Relaxed structures: P42/mnm TaO2(110) on P-3m1 MgI2(0001)

3 cells of TaO2(110) on 4 of MgI2(0001), with [1-10] along [1-100]; the film is strained by +2.9% and −2.9% in the plane and +0.6% along its normal. The learned potential PET-MAD placed the film on the substrate, for up to three pairs of terminations. DFT then relaxed up to 6 Å on each side of the interface, with the rest of the substrate held and the rest of the film rigid, and the same atoms of each slab alone.

The interface (24 I, 12 Mg, 48 O and 24 Ta atoms), relaxed in r2SCAN+rVV10:
108
Lattice="0 7.1972 0 -8.3107 0 0 0 0 46.08" pbc="T T F"
I -6.236 1.196 6.619
I -2.08 1.196 6.619
I -4.158 4.794 6.619
I -0.003 4.794 6.619
Mg -6.238 3.593 8.273
Mg -2.083 3.593 8.273
Mg -4.16 7.192 8.273
Mg -0.005 7.192 8.273
I -4.16 2.395 9.933
I -0.005 2.395 9.933
I -6.238 5.993 9.933
I -2.083 5.993 9.933
I -6.233 1.2 13.454
I -2.078 1.2 13.454
I -4.155 4.798 13.454
I 0 4.798 13.454
Mg -4.155 0 15.119
Mg 0 0 15.119
Mg -6.233 3.599 15.119
Mg -2.078 3.599 15.119
I -4.155 2.399 16.785
I 0 2.399 16.785
I -6.233 5.998 16.785
I -2.078 5.998 16.785
I -6.297 1.084 20.342
I -2.14 1.069 20.35
I -4.213 4.681 20.29
I -0.059 4.672 20.271
Mg -6.284 3.493 21.963
Mg -2.151 3.479 21.951
Mg -0.053 7.033 21.991
Mg -4.229 7.064 22.019
I -6.296 5.837 23.615
I -2.139 5.816 23.613
I -4.226 2.285 23.705
I -0.072 2.325 23.664
O -8.217 0.079 26.071
O -2.929 0.163 26.314
O -5.396 0.043 26.373
O -6.847 2.396 27.19
O -6.858 4.962 27.156
Ta -1.388 0.104 27.279
Ta -6.869 0.469 27.337
O -1.31 2.17 27.318
O -1.375 5.288 27.36
Ta -0.092 3.768 27.514
Ta -2.735 3.712 27.65
Ta -5.301 3.764 27.602
O -4.147 2.116 27.773
O -4.087 5.349 27.863
Ta -4.118 0.105 27.961
O -8.243 0.14 28.836
O -5.816 0.177 28.971
O -2.412 0.154 28.959
O -8.257 3.73 29.373
O -5.466 3.746 29.523
O -2.726 3.692 29.582
Ta -8.262 0.124 30.896
Ta -5.396 0.124 30.963
Ta -2.813 0.124 30.951
O -6.905 1.638 30.979
O -1.3 1.639 30.982
O -4.107 1.741 31.049
Ta -6.938 3.728 30.982
Ta -1.245 3.715 31.009
O -6.902 5.813 30.972
O -1.303 5.806 30.961
Ta -4.129 3.723 31.083
O -4.105 5.699 31.056
O -8.259 3.721 32.512
O -5.489 3.721 32.512
O -2.719 3.721 32.512
O -8.259 0.122 32.985
O -5.489 0.122 32.985
O -2.719 0.122 32.985
Ta -6.873 0.122 34.462
Ta -4.103 0.122 34.462
Ta -1.333 0.122 34.462
Ta -8.26 3.721 34.535
Ta -5.49 3.721 34.535
Ta -2.72 3.721 34.535
O -6.874 2.154 34.586
O -4.104 2.154 34.586
O -1.334 2.154 34.586
O -6.877 5.289 34.587
O -4.107 5.289 34.587
O -1.337 5.289 34.587
O -8.26 0.123 36.044
O -5.49 0.123 36.044
O -2.719 0.123 36.044
O -8.257 3.715 36.687
O -5.487 3.715 36.687
O -2.717 3.715 36.687
Ta -8.251 0.117 37.881
Ta -5.481 0.117 37.881
Ta -2.711 0.117 37.881
Ta -6.87 3.712 38.189
Ta -4.099 3.712 38.189
Ta -1.329 3.712 38.189
O -6.871 1.586 38.307
O -4.101 1.586 38.307
O -1.331 1.586 38.307
O -6.871 5.844 38.295
O -4.101 5.844 38.295
O -1.33 5.844 38.295
O -8.255 3.729 39.486
O -5.485 3.729 39.486
O -2.715 3.729 39.486

The strained slab of P42/mnm TaO2(110) alone (48 O and 24 Ta atoms), relaxed in r2SCAN+rVV10:
72
Lattice="0 7.1972 0 -8.3107 0 0 0 0 26.88" pbc="T T F"
O -8.287 0.004 6.764
O -5.518 0.013 6.764
O -2.746 0.022 6.763
O -4.133 2.091 8.049
O -4.131 5.132 8.049
Ta -6.902 0.018 8.062
Ta -4.132 0.009 8.059
Ta -1.362 0.014 8.061
O -6.903 2.09 8.052
O -1.36 2.091 8.05
O -6.901 5.133 8.054
O -1.364 5.133 8.051
Ta -8.287 3.613 8.301
Ta -5.517 3.612 8.301
Ta -2.747 3.61 8.301
O -8.289 0.01 9.558
O -5.515 0.013 9.558
O -2.748 0.016 9.558
O -8.287 3.614 10.187
O -5.517 3.612 10.187
O -2.747 3.61 10.186
O -6.902 1.563 11.645
O -4.132 1.562 11.647
O -1.362 1.562 11.646
O -6.902 5.66 11.646
O -4.132 5.661 11.645
O -1.362 5.661 11.646
Ta -8.286 0.013 11.652
Ta -5.518 0.013 11.652
Ta -2.747 0.012 11.652
Ta -6.902 3.612 11.729
Ta -4.132 3.61 11.729
Ta -1.362 3.611 11.729
O -8.287 3.612 13.216
O -5.517 3.612 13.216
O -2.747 3.612 13.216
O -8.287 0.012 13.689
O -5.517 0.012 13.689
O -2.747 0.012 13.689
Ta -6.901 0.012 15.166
Ta -4.131 0.012 15.166
Ta -1.361 0.012 15.166
Ta -8.288 3.612 15.239
Ta -5.518 3.612 15.239
Ta -2.748 3.612 15.239
O -6.902 2.045 15.29
O -4.132 2.045 15.29
O -1.361 2.045 15.29
O -6.905 5.18 15.291
O -4.135 5.18 15.291
O -1.365 5.18 15.291
O -8.288 0.014 16.747
O -5.517 0.014 16.747
O -2.747 0.014 16.747
O -8.285 3.606 17.391
O -5.515 3.606 17.391
O -2.745 3.606 17.391
Ta -8.279 0.007 18.585
Ta -5.509 0.007 18.585
Ta -2.739 0.007 18.585
Ta -6.897 3.602 18.893
Ta -4.127 3.602 18.893
Ta -1.357 3.602 18.893
O -6.899 1.476 19.011
O -4.129 1.476 19.011
O -1.359 1.476 19.011
O -6.899 5.734 18.999
O -4.128 5.734 18.999
O -1.358 5.734 18.999
O -8.283 3.619 20.19
O -5.513 3.619 20.19
O -2.743 3.619 20.19
